Relaxed crystal structures

TiNiAl2 (Cmcm), relaxed in r2SCAN:
{"group": "Cmcm", "cell": {"a": 3.961, "b": 9.232, "c": 6.267}, "sites": [["Ti", "4c", 0, 0.067, 0.25], ["Ni", "4c", 0, 0.7995, 0.25], ["Al", "8f", 0, 0.3592, 0.0448]]}

LiNiSi2 (Cmcm), relaxed in r2SCAN:
{"group": "Cmcm", "cell": {"a": 3.801, "b": 8.776, "c": 6.125}, "sites": [["Li", "4c", 0, 0.0739, 0.25], ["Ni", "4c", 0, 0.793, 0.25], ["Si", "8f", 0, 0.362, 0.0504]]}

MgNiSi2 (Cmcm), relaxed in r2SCAN:
{"group": "Cmcm", "cell": {"a": 3.695, "b": 8.924, "c": 6.708}, "sites": [["Mg", "4c", 0, 0.0663, 0.25], ["Ni", "4c", 0, 0.7862, 0.25], ["Si", "8f", 0, 0.3556, 0.0487]]}

LiNiAl2 (Cmcm), relaxed in r2SCAN:
{"group": "Cmcm", "cell": {"a": 3.609, "b": 9.012, "c": 7.234}, "sites": [["Li", "4c", 0, 0.0535, 0.25], ["Ni", "4c", 0, 0.7608, 0.25], ["Al", "8f", 0, 0.3532, 0.0602]]}

LiCuAl2 (Cmcm), no spin, relaxed in r2SCAN:
{"group": "Cmcm", "cell": {"a": 3.977, "b": 8.859, "c": 7.111}, "sites": [["Li", "4c", 0, 0.065, 0.25], ["Cu", "4c", 0, 0.7753, 0.25], ["Al", "8f", 0, 0.3527, 0.0591]]}
